Relaxed surfaces of Mo12C (P4/nmm)

Miller indices refer to the conventional cell with roughly a = 3.1 Å, c = 39.2 Å. A slab's termination, or an adsorbate's site, needn't be the most stable one. Unless it was free, the lattice is the bulk crystal's, which may come from another functional.

A (001) slab (2 C and 24 Mo atoms), relaxed in RPBE:
26
Lattice="3.1598 0 0 0 3.1598 0 0 0 52.1003" pbc="T T F"
C 0.79 0.79 7.266
Mo 2.37 2.37 7.56
Mo 0.79 0.79 9.365
Mo 2.37 2.37 10.922
Mo 0.79 0.79 12.507
Mo 2.37 2.37 14.101
Mo 0.79 0.79 15.697
Mo 2.37 2.37 17.29
Mo 0.79 0.79 18.883
Mo 2.37 2.37 20.474
Mo 0.79 0.79 22.067
Mo 2.37 2.37 23.661
Mo 0.79 0.79 25.253
Mo 2.37 2.37 26.847
Mo 0.79 0.79 28.439
Mo 2.37 2.37 30.034
Mo 0.79 0.79 31.626
Mo 2.37 2.37 33.217
Mo 0.79 0.79 34.81
Mo 2.37 2.37 36.404
Mo 0.79 0.79 37.999
Mo 2.37 2.37 39.593
Mo 0.79 0.79 41.178
Mo 2.37 2.37 42.735
Mo 0.79 0.79 44.54
C 2.37 2.37 44.834

A (001) slab with H added as an adsorbate (8 C, 1 H and 96 Mo atoms), relaxed in RPBE with the first 52 atoms held:
105
Lattice="6.3197 0 0 0 6.3197 0 0 0 52.1003" pbc="T T F"
C 0.79 0.79 6.016
C 3.95 0.79 6.016
C 0.79 3.95 6.016
C 3.95 3.95 6.016
Mo 2.37 2.37 6.31
Mo 5.53 2.37 6.31
Mo 2.37 5.53 6.31
Mo 5.53 5.53 6.31
Mo 0.79 0.79 8.115
Mo 3.95 0.79 8.115
Mo 0.79 3.95 8.115
Mo 3.95 3.95 8.115
Mo 2.37 2.37 9.672
Mo 5.53 2.37 9.672
Mo 2.37 5.53 9.672
Mo 5.53 5.53 9.672
Mo 0.79 0.79 11.257
Mo 3.95 0.79 11.257
Mo 0.79 3.95 11.257
Mo 3.95 3.95 11.257
Mo 2.37 2.37 12.851
Mo 5.53 2.37 12.851
Mo 2.37 5.53 12.851
Mo 5.53 5.53 12.851
Mo 0.79 0.79 14.447
Mo 3.95 0.79 14.447
Mo 0.79 3.95 14.447
Mo 3.95 3.95 14.447
Mo 2.37 2.37 16.04
Mo 5.53 2.37 16.04
Mo 2.37 5.53 16.04
Mo 5.53 5.53 16.04
Mo 0.79 0.79 17.633
Mo 3.95 0.79 17.633
Mo 0.79 3.95 17.633
Mo 3.95 3.95 17.633
Mo 2.37 2.37 19.224
Mo 5.53 2.37 19.224
Mo 2.37 5.53 19.224
Mo 5.53 5.53 19.224
Mo 0.79 0.79 20.817
Mo 3.95 0.79 20.817
Mo 0.79 3.95 20.817
Mo 3.95 3.95 20.817
Mo 2.37 2.37 22.411
Mo 5.53 2.37 22.411
Mo 2.37 5.53 22.411
Mo 5.53 5.53 22.411
Mo 0.79 0.79 24.003
Mo 3.95 0.79 24.003
Mo 0.79 3.95 24.003
Mo 3.95 3.95 24.003
Mo 2.37 2.37 25.594
Mo 5.53 2.37 25.593
Mo 2.37 5.53 25.593
Mo 5.53 5.53 25.594
Mo 0.79 0.79 27.183
Mo 3.95 0.79 27.183
Mo 0.79 3.95 27.183
Mo 3.95 3.95 27.183
Mo 2.37 2.37 28.777
Mo 5.53 2.37 28.776
Mo 2.37 5.53 28.776
Mo 5.53 5.53 28.777
Mo 0.79 0.79 30.369
Mo 3.95 0.79 30.369
Mo 0.79 3.95 30.369
Mo 3.95 3.95 30.369
Mo 2.37 2.37 31.957
Mo 5.53 2.37 31.957
Mo 2.37 5.53 31.957
Mo 5.53 5.53 31.959
Mo 0.79 0.79 33.549
Mo 3.949 0.79 33.549
Mo 0.79 3.949 33.549
Mo 3.949 3.949 33.549
Mo 2.37 2.37 35.141
Mo 5.53 2.37 35.139
Mo 2.37 5.53 35.139
Mo 5.53 5.53 35.143
Mo 0.79 0.79 36.733
Mo 3.949 0.79 36.733
Mo 0.79 3.949 36.733
Mo 3.949 3.949 36.733
Mo 2.37 2.37 38.327
Mo 5.53 2.37 38.324
Mo 2.37 5.53 38.324
Mo 5.53 5.53 38.332
Mo 0.799 0.799 39.914
Mo 3.941 0.799 39.914
Mo 0.799 3.941 39.914
Mo 3.941 3.941 39.914
Mo 5.53 5.53 41.444
Mo 2.37 2.37 41.53
Mo 5.53 2.37 41.452
Mo 2.37 5.53 41.452
Mo 0.709 0.709 43.24
Mo 4.031 0.709 43.24
Mo 0.709 4.031 43.24
Mo 4.031 4.031 43.24
C 5.53 2.37 43.564
C 2.37 5.53 43.564
C 5.53 5.53 43.615
C 2.37 2.37 43.681
H 2.37 2.37 44.786

A (001) slab with H added as an adsorbate (8 C, 1 H and 96 Mo atoms), relaxed in RPBE with the first 52 atoms held:
105
Lattice="6.3197 0 0 0 6.3197 0 0 0 52.1003" pbc="T T F"
C 0.79 0.79 6.016
C 3.95 0.79 6.016
C 0.79 3.95 6.016
C 3.95 3.95 6.016
Mo 2.37 2.37 6.31
Mo 5.53 2.37 6.31
Mo 2.37 5.53 6.31
Mo 5.53 5.53 6.31
Mo 0.79 0.79 8.115
Mo 3.95 0.79 8.115
Mo 0.79 3.95 8.115
Mo 3.95 3.95 8.115
Mo 2.37 2.37 9.672
Mo 5.53 2.37 9.672
Mo 2.37 5.53 9.672
Mo 5.53 5.53 9.672
Mo 0.79 0.79 11.257
Mo 3.95 0.79 11.257
Mo 0.79 3.95 11.257
Mo 3.95 3.95 11.257
Mo 2.37 2.37 12.851
Mo 5.53 2.37 12.851
Mo 2.37 5.53 12.851
Mo 5.53 5.53 12.851
Mo 0.79 0.79 14.447
Mo 3.95 0.79 14.447
Mo 0.79 3.95 14.447
Mo 3.95 3.95 14.447
Mo 2.37 2.37 16.04
Mo 5.53 2.37 16.04
Mo 2.37 5.53 16.04
Mo 5.53 5.53 16.04
Mo 0.79 0.79 17.633
Mo 3.95 0.79 17.633
Mo 0.79 3.95 17.633
Mo 3.95 3.95 17.633
Mo 2.37 2.37 19.224
Mo 5.53 2.37 19.224
Mo 2.37 5.53 19.224
Mo 5.53 5.53 19.224
Mo 0.79 0.79 20.817
Mo 3.95 0.79 20.817
Mo 0.79 3.95 20.817
Mo 3.95 3.95 20.817
Mo 2.37 2.37 22.411
Mo 5.53 2.37 22.411
Mo 2.37 5.53 22.411
Mo 5.53 5.53 22.411
Mo 0.79 0.79 24.003
Mo 3.95 0.79 24.003
Mo 0.79 3.95 24.003
Mo 3.95 3.95 24.003
Mo 2.37 2.37 25.59
Mo 5.53 2.37 25.59
Mo 2.37 5.53 25.59
Mo 5.53 5.53 25.59
Mo 0.79 0.79 27.182
Mo 3.95 0.79 27.181
Mo 0.79 3.95 27.181
Mo 3.95 3.95 27.182
Mo 2.37 2.37 28.768
Mo 5.53 2.37 28.768
Mo 2.37 5.53 28.768
Mo 5.53 5.53 28.768
Mo 0.79 0.79 30.365
Mo 3.95 0.79 30.364
Mo 0.79 3.95 30.364
Mo 3.95 3.95 30.365
Mo 2.37 2.37 31.946
Mo 5.529 2.37 31.946
Mo 2.37 5.529 31.946
Mo 5.529 5.529 31.946
Mo 0.79 0.79 33.542
Mo 3.95 0.79 33.541
Mo 0.79 3.95 33.541
Mo 3.95 3.95 33.543
Mo 2.37 2.37 35.128
Mo 5.53 2.37 35.128
Mo 2.37 5.53 35.128
Mo 5.53 5.53 35.128
Mo 0.79 0.79 36.728
Mo 3.95 0.79 36.73
Mo 0.79 3.95 36.73
Mo 3.95 3.95 36.739
Mo 2.371 2.371 38.314
Mo 5.529 2.371 38.314
Mo 2.371 5.529 38.314
Mo 5.529 5.529 38.314
Mo 0.79 0.79 39.899
Mo 3.95 0.79 39.909
Mo 0.79 3.95 39.909
Mo 3.95 3.95 39.937
Mo 2.364 2.364 41.442
Mo 5.536 2.364 41.442
Mo 2.364 5.536 41.442
Mo 5.536 5.536 41.442
Mo 3.95 0.79 43.271
Mo 0.79 3.95 43.271
Mo 3.95 3.95 43.29
Mo 0.79 0.79 43.392
C 2.381 2.381 43.544
C 5.518 2.381 43.544
C 2.381 5.518 43.544
C 5.518 5.518 43.544
H 0.79 0.79 45.101

A (001) slab with CO added as an adsorbate (9 C, 96 Mo and 1 O atoms), relaxed in RPBE with the first 52 atoms held:
106
Lattice="6.3197 0 0 0 6.3197 0 0 0 52.1003" pbc="T T F"
C 0.79 0.79 6.016
C 3.95 0.79 6.016
C 0.79 3.95 6.016
C 3.95 3.95 6.016
Mo 2.37 2.37 6.31
Mo 5.53 2.37 6.31
Mo 2.37 5.53 6.31
Mo 5.53 5.53 6.31
Mo 0.79 0.79 8.115
Mo 3.95 0.79 8.115
Mo 0.79 3.95 8.115
Mo 3.95 3.95 8.115
Mo 2.37 2.37 9.672
Mo 5.53 2.37 9.672
Mo 2.37 5.53 9.672
Mo 5.53 5.53 9.672
Mo 0.79 0.79 11.257
Mo 3.95 0.79 11.257
Mo 0.79 3.95 11.257
Mo 3.95 3.95 11.257
Mo 2.37 2.37 12.851
Mo 5.53 2.37 12.851
Mo 2.37 5.53 12.851
Mo 5.53 5.53 12.851
Mo 0.79 0.79 14.447
Mo 3.95 0.79 14.447
Mo 0.79 3.95 14.447
Mo 3.95 3.95 14.447
Mo 2.37 2.37 16.04
Mo 5.53 2.37 16.04
Mo 2.37 5.53 16.04
Mo 5.53 5.53 16.04
Mo 0.79 0.79 17.633
Mo 3.95 0.79 17.633
Mo 0.79 3.95 17.633
Mo 3.95 3.95 17.633
Mo 2.37 2.37 19.224
Mo 5.53 2.37 19.224
Mo 2.37 5.53 19.224
Mo 5.53 5.53 19.224
Mo 0.79 0.79 20.817
Mo 3.95 0.79 20.817
Mo 0.79 3.95 20.817
Mo 3.95 3.95 20.817
Mo 2.37 2.37 22.411
Mo 5.53 2.37 22.411
Mo 2.37 5.53 22.411
Mo 5.53 5.53 22.411
Mo 0.79 0.79 24.003
Mo 3.95 0.79 24.003
Mo 0.79 3.95 24.003
Mo 3.95 3.95 24.003
Mo 2.37 2.37 25.594
Mo 5.53 2.37 25.594
Mo 2.37 5.53 25.594
Mo 5.53 5.53 25.594
Mo 0.79 0.79 27.185
Mo 3.95 0.79 27.184
Mo 0.79 3.95 27.184
Mo 3.95 3.95 27.184
Mo 2.37 2.37 28.777
Mo 5.53 2.37 28.777
Mo 2.37 5.53 28.777
Mo 5.53 5.53 28.777
Mo 0.79 0.79 30.372
Mo 3.95 0.79 30.37
Mo 0.79 3.95 30.37
Mo 3.95 3.95 30.371
Mo 2.37 2.37 31.959
Mo 5.53 2.37 31.959
Mo 2.37 5.53 31.959
Mo 5.53 5.53 31.959
Mo 0.79 0.79 33.551
Mo 3.95 0.79 33.552
Mo 0.79 3.95 33.552
Mo 3.95 3.95 33.553
Mo 2.37 2.37 35.144
Mo 5.53 2.37 35.144
Mo 2.37 5.53 35.144
Mo 5.53 5.53 35.144
Mo 0.79 0.79 36.742
Mo 3.95 0.79 36.738
Mo 0.79 3.95 36.738
Mo 3.95 3.95 36.748
Mo 2.371 2.371 38.332
Mo 5.529 2.371 38.332
Mo 2.371 5.529 38.332
Mo 5.529 5.529 38.332
Mo 0.79 0.79 39.919
Mo 3.95 0.79 39.92
Mo 0.79 3.95 39.92
Mo 3.95 3.95 39.935
Mo 2.364 2.364 41.468
Mo 5.536 2.364 41.468
Mo 2.364 5.536 41.468
Mo 5.536 5.536 41.468
Mo 3.95 0.79 43.253
Mo 0.79 3.95 43.253
Mo 3.95 3.95 43.32
Mo 0.79 0.79 43.409
C 2.391 2.391 43.561
C 5.509 2.391 43.561
C 2.391 5.509 43.561
C 5.509 5.509 43.561
C 0.79 0.79 45.449
O 0.79 0.79 46.604

A (001) slab with CO added as an adsorbate (9 C, 96 Mo and 1 O atoms), relaxed in RPBE with the first 52 atoms held:
106
Lattice="6.3197 0 0 0 6.3197 0 0 0 52.1003" pbc="T T F"
C 0.79 0.79 6.016
C 3.95 0.79 6.016
C 0.79 3.95 6.016
C 3.95 3.95 6.016
Mo 2.37 2.37 6.31
Mo 5.53 2.37 6.31
Mo 2.37 5.53 6.31
Mo 5.53 5.53 6.31
Mo 0.79 0.79 8.115
Mo 3.95 0.79 8.115
Mo 0.79 3.95 8.115
Mo 3.95 3.95 8.115
Mo 2.37 2.37 9.672
Mo 5.53 2.37 9.672
Mo 2.37 5.53 9.672
Mo 5.53 5.53 9.672
Mo 0.79 0.79 11.257
Mo 3.95 0.79 11.257
Mo 0.79 3.95 11.257
Mo 3.95 3.95 11.257
Mo 2.37 2.37 12.851
Mo 5.53 2.37 12.851
Mo 2.37 5.53 12.851
Mo 5.53 5.53 12.851
Mo 0.79 0.79 14.447
Mo 3.95 0.79 14.447
Mo 0.79 3.95 14.447
Mo 3.95 3.95 14.447
Mo 2.37 2.37 16.04
Mo 5.53 2.37 16.04
Mo 2.37 5.53 16.04
Mo 5.53 5.53 16.04
Mo 0.79 0.79 17.633
Mo 3.95 0.79 17.633
Mo 0.79 3.95 17.633
Mo 3.95 3.95 17.633
Mo 2.37 2.37 19.224
Mo 5.53 2.37 19.224
Mo 2.37 5.53 19.224
Mo 5.53 5.53 19.224
Mo 0.79 0.79 20.817
Mo 3.95 0.79 20.817
Mo 0.79 3.95 20.817
Mo 3.95 3.95 20.817
Mo 2.37 2.37 22.411
Mo 5.53 2.37 22.411
Mo 2.37 5.53 22.411
Mo 5.53 5.53 22.411
Mo 0.79 0.79 24.003
Mo 3.95 0.79 24.003
Mo 0.79 3.95 24.003
Mo 3.95 3.95 24.003
Mo 2.37 2.37 25.591
Mo 5.53 2.37 25.591
Mo 2.37 5.53 25.591
Mo 5.53 5.53 25.591
Mo 0.79 0.79 27.183
Mo 3.95 0.79 27.183
Mo 0.79 3.95 27.183
Mo 3.95 3.95 27.183
Mo 2.37 2.37 28.773
Mo 5.53 2.37 28.771
Mo 2.37 5.53 28.771
Mo 5.53 5.53 28.772
Mo 0.79 0.79 30.367
Mo 3.95 0.79 30.367
Mo 0.79 3.95 30.367
Mo 3.95 3.95 30.367
Mo 2.37 2.37 31.952
Mo 5.53 2.37 31.95
Mo 2.37 5.53 31.95
Mo 5.53 5.53 31.954
Mo 0.791 0.791 33.549
Mo 3.95 0.791 33.549
Mo 0.791 3.949 33.549
Mo 3.95 3.949 33.549
Mo 2.371 2.37 35.134
Mo 5.53 2.37 35.132
Mo 2.371 5.53 35.132
Mo 5.53 5.53 35.139
Mo 0.791 0.791 36.732
Mo 3.95 0.791 36.732
Mo 0.791 3.95 36.732
Mo 3.95 3.949 36.732
Mo 2.371 2.37 38.329
Mo 5.531 2.37 38.316
Mo 2.371 5.53 38.316
Mo 5.531 5.53 38.321
Mo 0.804 0.804 39.917
Mo 3.938 0.804 39.916
Mo 0.804 3.937 39.916
Mo 3.938 3.937 39.916
Mo 5.531 2.371 41.441
Mo 2.371 5.531 41.441
Mo 5.531 5.531 41.383
Mo 2.371 2.371 41.547
Mo 0.685 0.686 43.243
Mo 4.058 0.685 43.243
Mo 0.687 4.058 43.243
Mo 4.058 4.057 43.243
C 5.531 2.371 43.557
C 2.372 5.531 43.557
C 5.532 5.532 43.591
C 2.372 2.373 43.786
C 2.374 2.37 45.114
O 2.378 2.37 46.297

A (001) slab (8 C and 96 Mo atoms), relaxed in RPBE with the first 52 atoms held:
104
Lattice="6.3197 0 0 0 6.3197 0 0 0 52.1003" pbc="T T F"
C 0.79 0.79 6.016
C 3.95 0.79 6.016
C 0.79 3.95 6.016
C 3.95 3.95 6.016
Mo 2.37 2.37 6.31
Mo 5.53 2.37 6.31
Mo 2.37 5.53 6.31
Mo 5.53 5.53 6.31
Mo 0.79 0.79 8.115
Mo 3.95 0.79 8.115
Mo 0.79 3.95 8.115
Mo 3.95 3.95 8.115
Mo 2.37 2.37 9.672
Mo 5.53 2.37 9.672
Mo 2.37 5.53 9.672
Mo 5.53 5.53 9.672
Mo 0.79 0.79 11.257
Mo 3.95 0.79 11.257
Mo 0.79 3.95 11.257
Mo 3.95 3.95 11.257
Mo 2.37 2.37 12.851
Mo 5.53 2.37 12.851
Mo 2.37 5.53 12.851
Mo 5.53 5.53 12.851
Mo 0.79 0.79 14.447
Mo 3.95 0.79 14.447
Mo 0.79 3.95 14.447
Mo 3.95 3.95 14.447
Mo 2.37 2.37 16.04
Mo 5.53 2.37 16.04
Mo 2.37 5.53 16.04
Mo 5.53 5.53 16.04
Mo 0.79 0.79 17.633
Mo 3.95 0.79 17.633
Mo 0.79 3.95 17.633
Mo 3.95 3.95 17.633
Mo 2.37 2.37 19.224
Mo 5.53 2.37 19.224
Mo 2.37 5.53 19.224
Mo 5.53 5.53 19.224
Mo 0.79 0.79 20.817
Mo 3.95 0.79 20.817
Mo 0.79 3.95 20.817
Mo 3.95 3.95 20.817
Mo 2.37 2.37 22.411
Mo 5.53 2.37 22.411
Mo 2.37 5.53 22.411
Mo 5.53 5.53 22.411
Mo 0.79 0.79 24.003
Mo 3.95 0.79 24.003
Mo 0.79 3.95 24.003
Mo 3.95 3.95 24.003
Mo 2.37 2.37 25.594
Mo 5.53 2.37 25.594
Mo 2.37 5.53 25.594
Mo 5.53 5.53 25.594
Mo 0.79 0.79 27.184
Mo 3.95 0.79 27.184
Mo 0.79 3.95 27.184
Mo 3.95 3.95 27.184
Mo 2.37 2.37 28.777
Mo 5.53 2.37 28.777
Mo 2.37 5.53 28.777
Mo 5.53 5.53 28.777
Mo 0.79 0.79 30.371
Mo 3.95 0.79 30.371
Mo 0.79 3.95 30.371
Mo 3.95 3.95 30.371
Mo 2.37 2.37 31.958
Mo 5.53 2.37 31.958
Mo 2.37 5.53 31.958
Mo 5.53 5.53 31.958
Mo 0.79 0.79 33.551
Mo 3.95 0.79 33.551
Mo 0.79 3.95 33.551
Mo 3.95 3.95 33.551
Mo 2.37 2.37 35.143
Mo 5.53 2.37 35.143
Mo 2.37 5.53 35.143
Mo 5.53 5.53 35.143
Mo 0.79 0.79 36.74
Mo 3.95 0.79 36.74
Mo 0.79 3.95 36.74
Mo 3.95 3.95 36.74
Mo 2.37 2.37 38.332
Mo 5.53 2.37 38.332
Mo 2.37 5.53 38.332
Mo 5.53 5.53 38.332
Mo 0.79 0.79 39.92
Mo 3.95 0.79 39.92
Mo 0.79 3.95 39.92
Mo 3.95 3.95 39.92
Mo 2.37 2.37 41.471
Mo 5.53 2.37 41.471
Mo 2.37 5.53 41.471
Mo 5.53 5.53 41.471
Mo 0.79 0.79 43.278
Mo 3.95 0.79 43.278
Mo 0.79 3.95 43.278
Mo 3.95 3.95 43.278
C 2.37 2.37 43.578
C 5.53 2.37 43.578
C 2.37 5.53 43.578
C 5.53 5.53 43.578
